Relaxed surfaces of Li2BiTaO6 (P2/c)

Miller indices refer to the conventional cell with roughly a = 4.9 Å, b = 8.6 Å, c = 5.2 Å, beta = 90.3°. A slab's termination, or an adsorbate's site, needn't be the most stable one. Unless it was free, the lattice is the bulk crystal's, which may come from another functional.

A (12-1) slab (8 Bi, 16 Li, 48 O and 8 Ta atoms), relaxed in r2SCAN+rVV10 with the first 34 atoms held:
80
Lattice="7.1024 0 0 0.443 11.4551 0 0 0 25.7845" pbc="T T F"
O 2.954 1.417 10.92
Li 3.051 9.473 11.024
O 0.728 3.34 11.095
Li 2.83 3.943 11.189
Bi 0.943 1.269 11.347
Ta 1.165 6.931 11.292
O 1.511 10.581 11.397
O 6.034 0.875 11.569
Bi 6.602 10.186 11.619
Ta 6.381 4.524 11.674
Li 4.716 7.512 11.778
Li 4.494 1.982 11.942
O 6.817 8.115 11.871
O 4.591 10.038 12.047
O 2.614 7.712 12.355
O 5.025 5.732 12.592
O 0.635 5.643 12.699
O 3.138 3.459 13.086
O 5.851 3.37 13.192
O 1.158 1.391 13.43
O 6.727 10.519 13.737
Li 6.381 7.121 13.842
O 4.058 0.987 13.913
Li 6.159 1.59 14.007
Ta 4.494 4.578 14.11
O 4.841 8.228 14.215
Bi 4.716 10.371 14.165
Bi 2.83 7.833 14.437
O 2.705 9.977 14.387
Ta 2.608 2.172 14.492
Li 0.943 5.159 14.596
O 3.045 5.763 14.689
Li 1.165 11.084 14.76
O 0.818 7.686 14.865
O 3.37 8.237 7.547
O 6.581 4.106 7.69
O 6.224 8.258 7.688
O 1.434 6.017 7.752
Li 6.584 6.282 7.789
O 4.35 5.742 8.227
O 4.925 1.638 8.393
O 2.799 3.23 8.427
O 3.658 10.72 8.362
Bi 4.861 3.792 8.544
Ta 4.82 9.064 8.521
Li 1.108 4.296 8.61
Li 0.546 9.074 8.597
Ta 2.756 6.782 8.673
Li 6.275 0.482 8.864
Bi 2.961 1.189 8.862
O 0.913 1.084 9.175
O 6.261 10.207 9.529
O 1.578 8.075 9.756
O 4.325 8.105 9.996
O 6.832 5.82 10.318
O 2.473 5.744 10.378
O 4.902 3.689 10.607
O 5.973 5.414 15.178
O 1.3 3.359 15.406
O 4.043 3.283 15.466
O 6.55 0.998 15.788
O 2.195 1.028 16.029
O 5.057 10.35 16.256
O 2.86 8.019 16.61
Bi 0.812 7.913 16.923
Li 4.6 8.62 16.921
Ta 1.016 2.32 17.111
Li 3.227 0.029 17.187
Li 2.665 4.806 17.174
Bi 6.014 5.311 17.24
Ta 6.055 0.039 17.264
O 0.973 5.872 17.358
O 5.95 7.464 17.392
O 0.558 9.838 17.422
O 6.525 3.36 17.557
Li 4.291 2.821 17.996
O 2.338 3.086 18.033
O 4.651 0.845 18.097
O 4.294 4.996 18.094
O 0.403 0.866 18.238

A (110) slab (6 Bi, 12 Li, 36 O and 6 Ta atoms), relaxed in r2SCAN+rVV10 with the first 22 atoms held:
60
Lattice="5.2638 0 0 0.1735 10.0921 0 0 0 27.7292" pbc="T T F"
O 5.027 8.684 11.648
O 0.583 3.839 11.765
Li 1.489 7.619 12.472
Li 4.035 2.797 12.598
O 3.111 4.912 12.647
O 2.385 9.999 12.55
O 4.843 1.172 13.263
O 0.479 6.157 13.348
Bi 4.121 9.319 13.429
Ta 1.403 4.348 13.471
O 3.215 7.467 13.809
O 2.222 2.625 13.921
Bi 1.316 0.773 14.3
Ta 4.035 5.744 14.258
O 4.958 3.935 14.381
O 0.594 8.92 14.466
O 2.326 5.18 15.083
Li 1.403 7.295 15.131
O 3.052 0.093 15.179
Li 3.948 2.473 15.257
O 4.854 6.253 15.964
O 0.41 1.409 16.081
O 0.749 6.029 7.505
Li 4.314 5.448 8.153
O 2.416 2.262 8.272
O 3.286 7.295 8.336
Li 1.54 0.053 8.543
O 4.955 3.522 8.881
Ta 1.514 6.771 8.916
O 0.665 8.577 9
Bi 4.034 1.656 9.367
O 3.424 9.867 9.386
O 2.436 5.073 9.64
Bi 1.459 3.317 9.932
O 0.638 1.209 10.04
Ta 4.17 8.036 9.965
O 5.132 6.35 10.093
O 2.536 7.661 10.827
Li 1.449 9.551 10.922
O 3.122 2.52 10.966
Li 4.014 5.046 10.957
Li 3.988 0.541 16.807
Li 1.423 5.046 16.772
O 2.316 7.573 16.763
O 2.902 2.431 16.903
O 0.305 3.743 17.636
O 4.799 8.883 17.689
Ta 1.267 2.056 17.764
Bi 3.979 6.775 17.798
O 3.001 5.019 18.089
O 2.013 0.225 18.343
Bi 1.403 8.436 18.362
O 4.772 1.515 18.729
Ta 3.923 3.321 18.813
O 0.483 6.57 18.849
Li 3.897 10.039 19.187
O 2.151 2.797 19.393
O 3.021 7.83 19.457
Li 1.123 4.644 19.577
O 4.688 4.063 20.225

A (120) slab (8 Bi, 16 Li, 48 O and 8 Ta atoms), relaxed in r2SCAN+rVV10 with the first 30 atoms held:
80
Lattice="5.2638 0 0 0.3469 13.2456 0 0 0 27.7987" pbc="T T F"
O 0.583 4.314 11.522
Bi 4.295 12.657 11.592
O 2.5 8.205 11.806
Li 4.035 3.057 11.969
O 4.843 1.304 12.069
O 0.767 11.941 12.442
Li 1.576 10.188 12.542
O 3.111 5.041 12.704
Bi 1.316 0.589 12.919
O 5.027 8.932 12.989
O 2.222 2.464 13.164
Ta 1.403 4.239 13.3
Li 1.489 7.657 13.421
O 3.399 12.906 13.528
O 0.479 5.989 13.773
O 4.958 3.552 14.026
O 2.385 9.881 14.27
Li 3.948 1.884 14.378
Ta 4.035 5.303 14.498
O 3.215 7.078 14.635
O 0.41 0.61 14.81
Bi 4.121 8.953 14.88
O 2.326 4.5 15.094
Li 4.208 12.599 15.257
O 5.017 10.846 15.357
O 0.594 8.237 15.73
Li 1.403 6.484 15.83
O 2.938 1.337 15.992
Bi 1.489 10.13 16.207
O 4.854 5.228 16.277
O 4.665 11.193 7.188
O 3.978 1.22 7.366
O 2.482 3.987 7.689
Li 4.666 9.45 7.918
Ta 4.139 12.652 8.065
O 0.611 7.939 8.207
Bi 4.114 3.029 8.39
O 5.056 4.934 8.611
O 2.436 12.398 8.595
Li 4.307 6.802 8.801
O 0.614 2.405 9.196
O 3.262 8.754 9.35
Li 1.175 0.606 9.489
Bi 1.511 4.338 9.613
O 5.174 12.69 9.681
O 2.418 6.177 9.836
Ta 1.496 8.013 9.778
Li 1.673 11.283 9.983
O 3.189 3.242 10.242
O 0.623 9.69 10.383
O 5.103 7.259 10.73
O 2.244 0.433 11.022
Li 4.062 5.745 11.216
Ta 4.147 8.937 11.225
O 3.4 10.798 11.277
O 2.384 11.989 16.521
Ta 1.291 0.604 16.574
Li 1.376 3.796 16.582
O 3.193 9.108 16.777
O 0.334 2.282 17.069
O 5.161 13.097 17.416
O 2.248 6.299 17.556
Li 4.111 11.504 17.815
Ta 3.942 1.528 18.021
O 3.02 3.365 17.963
O 0.61 10.097 18.118
Bi 3.926 5.203 18.186
Li 4.262 8.936 18.31
O 2.175 0.788 18.448
O 4.823 7.136 18.602
Li 1.13 2.74 18.998
O 0.381 4.608 19.188
O 3.348 10.389 19.204
Bi 1.323 6.513 19.409
O 4.827 1.602 19.592
Ta 1.645 10.135 19.733
Li 0.771 0.091 19.881
O 2.955 5.555 20.11
O 1.459 8.321 20.432
O 1.12 11.594 20.61

A (121) slab (8 Bi, 16 Li, 48 O and 8 Ta atoms), relaxed in r2SCAN+rVV10:
80
Lattice="7.355 0 0 -0.4278 11.2951 0 0 0 26.6947" pbc="T T F"
O 6.125 9.506 7.401
O 5.494 5.639 7.903
O 2.476 6.224 7.877
O 2.523 1.258 8.731
O 4.558 2.836 8.658
Li 2.622 3.214 8.825
Bi 3.999 6.826 8.935
Li 1.024 6.833 8.981
O 6.247 0.623 9.117
Ta 5.861 9.902 9.063
O 3.832 10.312 9.073
Ta 4.251 0.929 9.27
Li 0.855 0.726 9.429
Bi 5.773 4.296 9.403
O 5.384 8.057 9.76
Li 2.241 9.589 9.79
O 0.341 9.93 9.816
O 0.051 5.561 10.018
O 2.473 7.698 10.199
O 4.362 5.387 10.415
O 1.998 3.425 10.658
O 6.485 3.178 10.95
O 4.098 1.117 11.125
O 0.977 0.737 11.484
O 5.724 10.296 11.539
Li 6.34 1.335 11.572
Li 5.918 7.343 11.632
Bi 0.562 4.581 11.775
O 2.271 9.797 11.922
Ta 0.168 10.083 11.866
O 0.312 8.125 12.009
Bi 2.431 2.051 12.148
Ta 2.288 7.829 12.133
Li 4.213 5.312 12.344
Li 4.018 10.689 12.312
O 2.029 5.879 12.457
O 4.191 7.562 12.542
O 3.86 3.477 12.917
O 6.341 5.463 12.851
O 1.009 3.187 13.232
O 5.918 1.263 13.463
O 3.067 0.973 13.778
O 0.158 10.282 13.844
O 2.309 8.183 14.153
O 4.47 9.866 14.237
Li 2.481 5.056 14.383
Li 2.286 10.433 14.351
Bi 4.496 2.399 14.547
Ta 4.212 7.916 14.562
O 6.187 7.619 14.685
Ta 6.331 5.662 14.828
O 4.228 5.948 14.773
Bi 5.937 11.164 14.92
Li 0.587 3.115 15.123
Li 0.581 8.402 15.063
O 5.95 3.713 15.211
O 0.775 5.449 15.155
O 2.83 3.333 15.57
O 0.442 1.272 15.745
O 4.929 1.024 16.037
O 2.137 10.358 16.28
O 4.026 8.047 16.496
O 6.448 10.184 16.677
O 6.158 5.814 16.878
Li 4.259 6.156 16.905
O 1.115 7.688 16.935
Bi 1.155 0.154 17.291
Li 6.072 3.724 17.266
Ta 2.676 3.521 17.425
O 0.68 3.826 17.578
O 2.667 5.433 17.621
Ta 0.638 5.842 17.631
Li 5.475 8.912 17.714
Bi 2.5 8.919 17.76
Li 4.305 1.236 17.869
O 2.369 1.614 18.036
O 4.404 3.191 17.964
O 4.024 9.521 18.818
O 1.006 10.106 18.792
O 0.375 6.239 19.294

A (010) slab (4 Bi, 8 Li, 24 O and 4 Ta atoms), relaxed in r2SCAN+rVV10:
40
Lattice="4.956 0 0 -0.1842 5.2606 0 0 0 31.0335" pbc="T T F"
O 1.047 2.835 7.191
O 3.633 5.055 7.191
Bi -0.046 1.315 7.677
Li 2.34 3.945 8.22
O 1.245 0.38 9.029
O 3.619 2.25 9.029
Li -0.138 3.945 9.698
Ta 2.432 1.315 10.302
O 1.356 2.96 10.429
O 3.324 4.931 10.429
O 1.464 0.354 11.818
O 3.399 2.276 11.818
Ta 2.34 3.945 11.917
Li -0.046 1.315 12.656
O 1.139 3.091 13.207
O 3.54 4.799 13.207
Li 2.432 1.315 13.714
Bi -0.138 3.945 14.631
O 1.08 0.459 14.789
O 3.784 2.171 14.789
O 0.988 3.089 16.244
O 3.691 4.802 16.244
Bi -0.046 1.315 16.402
Li 2.34 3.945 17.32
O 1.231 0.461 17.827
O 3.632 2.169 17.827
Li -0.138 3.945 18.378
Ta 2.432 1.315 19.117
O 1.372 2.985 19.216
O 3.307 4.906 19.216
O 1.448 0.33 20.604
O 3.416 2.301 20.604
Ta 2.34 3.945 20.731
Li -0.046 1.315 21.335
O 1.153 3.011 22.004
O 3.527 4.88 22.004
Li 2.432 1.315 22.814
Bi -0.138 3.945 23.357
O 1.139 0.205 23.843
O 3.725 2.425 23.843

A (110) slab (10 Bi, 20 Li, 60 O and 10 Ta atoms), relaxed in r2SCAN+rVV10 with the first 40 atoms held:
100
Lattice="5.2638 0 0 0.1735 10.0921 0 0 0 36.3601" pbc="T T F"
O 2.222 2.625 13.921
Bi 1.316 0.773 14.3
Ta 4.035 5.744 14.258
O 4.958 3.935 14.381
O 0.594 8.92 14.466
O 2.326 5.18 15.083
Li 1.403 7.295 15.131
O 3.052 0.093 15.179
Li 3.948 2.473 15.257
O 4.854 6.253 15.964
O 0.41 1.409 16.081
Li 1.316 5.189 16.787
Li 3.861 0.366 16.913
O 2.211 7.568 16.866
O 2.938 2.482 16.962
O 4.843 8.834 17.579
O 0.306 3.726 17.663
Bi 3.948 6.889 17.745
Ta 1.229 1.917 17.787
O 3.042 5.036 18.124
O 2.049 0.195 18.236
Ta 3.861 3.313 18.573
Bi 1.316 8.434 18.615
O 4.785 1.504 18.697
O 0.421 6.489 18.781
O 2.153 2.749 19.398
Li 1.229 4.864 19.447
O 3.052 7.755 19.494
Li 3.774 0.042 19.573
O 4.681 3.822 20.279
O 0.41 9.07 20.396
Li 1.143 2.758 21.103
O 2.038 5.137 21.181
Li 3.861 8.028 21.229
O 2.764 0.051 21.278
O 4.67 6.403 21.894
O 0.132 1.295 21.979
Bi 3.774 4.458 22.06
Ta 1.229 9.579 22.102
O 2.868 2.605 22.44
O 0.803 6.024 7.524
Li 4.366 5.435 8.152
O 2.486 2.28 8.281
O 3.348 7.295 8.346
Li 1.594 0.06 8.546
O 5.009 3.527 8.883
Ta 1.574 6.775 8.927
O 0.723 8.579 8.999
Bi 4.089 1.668 9.397
O 3.484 9.876 9.375
O 2.492 5.083 9.659
Bi 1.514 3.321 9.929
O 0.703 1.209 10.025
Ta 4.232 8.052 9.965
O 5.201 6.372 10.128
O 2.6 7.674 10.832
Li 1.499 9.572 10.941
O 3.169 2.538 10.988
Li 4.077 5.032 10.971
O 5.078 8.754 11.641
O 0.594 3.804 11.744
Li 1.507 7.496 12.4
O 2.411 10.054 12.548
Li 4.021 2.843 12.688
O 3.106 4.912 12.654
O 4.851 1.187 13.261
O 0.475 6.138 13.335
Bi 4.129 9.321 13.413
Ta 1.403 4.337 13.469
O 3.231 7.464 13.808
O 2.033 7.859 22.552
Ta 3.687 0.894 22.891
Bi 1.135 6.002 22.947
O 4.789 9.184 23.025
O 0.239 4.043 23.099
O 1.984 0.319 23.706
Li 1.069 2.387 23.672
O 2.853 5.269 23.812
Li 3.756 7.827 23.96
O 4.497 1.427 24.616
O 0.185 6.569 24.719
Li 1.014 0.198 25.389
O 1.921 2.693 25.372
Li 3.765 5.751 25.419
O 2.664 7.648 25.528
O 5.327 8.951 26.232
O 4.388 4.022 26.335
Bi 3.576 1.91 26.431
Ta 1.032 7.271 26.395
O 2.598 0.148 26.701
Bi 1.001 3.563 26.963
O 1.78 5.446 26.985
O 4.541 6.744 27.361
Ta 3.69 8.547 27.433
O 0.081 1.704 27.478
Li 3.496 5.171 27.814
O 1.916 8.028 28.014
O 2.605 2.951 28.079
Li 0.898 9.887 28.208
O 4.461 9.299 28.836
